Relaxed structures: Pnnm Pd2B(101) on P-3m1 Ba5Ta4O15(0001)

2 cells of Pd2B(101) on 2 of Ba5Ta4O15(0001), with [10-1] along [11-20]; the film is strained by +2.2% and −2.5% in the plane and +0.4% along its normal. The learned potential PET-MAD placed the film on the substrate, for up to three pairs of terminations. DFT then relaxed up to 6 Å on each side of the interface, with the rest of the substrate held and the rest of the film rigid, and the same atoms of each slab alone.

The interface (20 B, 20 Ba, 60 O, 40 Pd and 16 Ta atoms), relaxed in r2SCAN+rVV10:
156
Lattice="5.779 0 0 0 10.0095 0 0 0 50.4" pbc="T T F"
Ba 0.001 3.341 7.63
Ba 2.891 8.345 7.63
O 1.406 0.821 7.942
O 4.361 0.809 7.946
O 2.891 3.374 7.948
O 1.471 5.813 7.946
O 4.295 5.826 7.942
O 0.001 8.378 7.948
Ta 5.777 0.002 8.791
Ta 2.888 5.006 8.791
Ba 2.888 1.669 9.959
Ba 5.777 6.674 9.959
O 5.778 1.703 10.262
O 1.416 4.152 10.261
O 4.365 4.154 10.259
O 2.888 6.708 10.262
O 1.476 9.159 10.259
O 4.305 9.156 10.261
Ta 0 3.337 11.306
Ta 2.889 8.342 11.306
Ba 0 0 12.53
O 2.889 0 12.53
O 1.445 2.502 12.53
O 4.334 2.502 12.53
O 0 5.005 12.53
Ba 2.889 5.005 12.53
O 1.445 7.507 12.53
O 4.334 7.507 12.53
Ta 2.889 1.668 13.753
Ta 0 6.673 13.753
O 1.459 0.842 14.782
O 4.32 0.842 14.782
O 2.889 3.32 14.782
O 1.431 5.847 14.782
O 4.348 5.847 14.782
O 0 8.325 14.782
Ba 0 3.337 15.027
Ba 2.889 8.341 15.027
Ta 0 0 16.231
Ta 2.889 5.005 16.231
O 0 1.644 17.087
O 1.466 4.183 17.087
O 4.313 4.183 17.087
O 2.889 6.649 17.087
O 1.424 9.187 17.087
O 4.355 9.187 17.087
Ba 2.889 1.668 17.616
Ba 0 6.673 17.616
Ba 0 3.337 19.226
Ba 2.889 8.341 19.226
O 1.424 0.822 19.755
O 4.355 0.822 19.755
O 2.889 3.361 19.755
O 1.466 5.827 19.755
O 4.313 5.827 19.755
O 0 8.365 19.755
Ta 0 0 20.611
Ta 2.889 5.005 20.611
Ba 2.889 1.668 21.815
Ba 0 6.673 21.815
O 0 1.685 22.06
O 1.431 4.162 22.06
O 4.348 4.162 22.06
O 2.889 6.689 22.06
O 1.459 9.167 22.06
O 4.32 9.167 22.06
Ta 0 3.337 23.088
Ta 2.889 8.341 23.088
Ba 0 0 24.312
O 2.889 0 24.312
O 1.445 2.502 24.312
O 4.334 2.502 24.312
O 0 5.005 24.312
Ba 2.889 5.005 24.312
O 1.445 7.507 24.312
O 4.334 7.507 24.312
Ta 2.892 1.667 25.523
Ta 5.773 6.668 25.525
O 1.482 0.817 26.566
O 4.316 0.841 26.558
O 2.887 3.296 26.597
O 1.411 5.832 26.565
O 4.357 5.837 26.561
O 5.768 8.304 26.593
Ba 5.772 3.357 26.869
Ba 2.887 8.351 26.858
Ta 0.008 0.021 28.022
Ta 2.869 5.019 28.037
O 0.041 1.664 28.806
O 2.879 6.672 28.805
O 1.472 4.209 28.946
O 4.291 4.251 28.949
O 1.376 9.178 28.946
O 4.341 9.291 28.932
Ba 2.914 1.659 29.187
Ba 5.754 6.708 29.192
Pd 1.27 3.672 31.334
Pd 1.449 8.767 31.324
Pd 4.313 9.55 31.349
Pd 4.18 4.623 31.375
B 0.351 0.419 31.918
B 3.25 7.86 31.907
B 3.138 2.977 31.999
B 0.275 5.33 31.996
Pd 2.161 1.239 32.628
Pd 5.003 2.083 32.593
Pd 2.121 6.213 32.597
Pd 5.065 7.065 32.628
Pd 3.095 3.676 33.948
Pd 0.207 4.611 33.941
Pd 3.098 8.655 33.872
Pd 0.209 9.642 33.874
B 2.052 0.371 34.576
B 4.945 2.855 34.576
B 2.055 5.434 34.578
B 4.938 7.918 34.58
Pd 3.908 1.123 35.229
Pd 1.015 2.119 35.239
Pd 3.906 6.167 35.242
Pd 1.02 7.164 35.226
Pd 4.808 3.646 36.538
Pd 1.901 4.647 36.535
Pd 4.808 8.651 36.538
Pd 1.901 9.652 36.535
B 3.783 0.391 37.191
B 0.893 2.89 37.192
B 3.783 5.396 37.191
B 0.893 7.895 37.192
Pd 5.662 1.137 37.849
Pd 2.757 2.139 37.844
Pd 5.662 6.142 37.849
Pd 2.757 7.144 37.844
Pd 3.672 4.64 39.146
Pd 3.672 9.645 39.146
Pd 0.781 3.641 39.15
Pd 0.781 8.646 39.15
B 5.522 0.396 39.814
B 2.63 2.88 39.812
B 5.522 5.401 39.814
B 2.63 7.885 39.812
Pd 1.631 1.1 40.419
Pd 4.517 2.173 40.414
Pd 1.631 6.105 40.419
Pd 4.517 7.178 40.414
Pd 2.53 3.66 41.778
Pd 5.417 4.62 41.779
Pd 2.53 8.665 41.778
Pd 5.417 9.624 41.779
B 1.458 0.372 42.463
B 4.35 2.897 42.459
B 1.458 5.377 42.463
B 4.35 7.902 42.459
Pd 3.357 1.106 42.825
Pd 0.471 2.168 42.826
Pd 3.357 6.111 42.825
Pd 0.471 7.172 42.826

The strained slab of Pnnm Pd2B(101) alone (20 B and 40 Pd atoms), relaxed in r2SCAN+rVV10:
60
Lattice="5.779 0 0 0 10.0095 0 0 0 25.6" pbc="T T F"
Pd 1.345 3.604 7.154
Pd 4.236 4.656 7.152
Pd 1.345 8.609 7.154
Pd 4.236 9.661 7.152
B 0.372 0.382 7.517
B 3.26 2.876 7.518
B 0.372 5.387 7.517
B 3.26 7.88 7.518
Pd 2.197 1.15 8.206
Pd 5.086 2.105 8.207
Pd 2.197 6.155 8.206
Pd 5.086 7.11 8.207
Pd 3.095 3.598 9.557
Pd 0.204 4.663 9.556
Pd 3.095 8.603 9.557
Pd 0.204 9.668 9.556
B 2.09 0.379 10.178
B 4.98 2.877 10.18
B 2.09 5.384 10.178
B 4.98 7.882 10.18
Pd 3.934 1.13 10.845
Pd 1.046 2.127 10.841
Pd 3.934 6.135 10.845
Pd 1.046 7.131 10.841
Pd 4.838 3.633 12.147
Pd 1.931 4.634 12.144
Pd 4.838 8.637 12.147
Pd 1.931 9.639 12.144
B 3.813 0.378 12.8
B 0.923 2.876 12.801
B 3.813 5.382 12.8
B 0.923 7.881 12.801
Pd 5.692 1.124 13.458
Pd 2.787 2.126 13.453
Pd 5.692 6.129 13.458
Pd 2.787 7.131 13.453
Pd 0.811 3.628 14.759
Pd 3.702 4.627 14.755
Pd 0.811 8.633 14.759
Pd 3.702 9.632 14.755
B 5.552 0.382 15.423
B 2.66 2.867 15.421
B 5.552 5.387 15.423
B 2.66 7.872 15.421
Pd 1.661 1.087 16.028
Pd 4.547 2.16 16.023
Pd 1.661 6.092 16.028
Pd 4.547 7.165 16.023
Pd 2.559 3.647 17.387
Pd 5.447 4.606 17.388
Pd 2.559 8.651 17.387
Pd 5.447 9.611 17.388
B 1.488 0.359 18.072
B 4.38 2.884 18.068
B 1.488 5.363 18.072
B 4.38 7.888 18.068
Pd 3.387 1.092 18.434
Pd 0.501 2.154 18.435
Pd 3.387 6.097 18.434
Pd 0.501 7.159 18.435
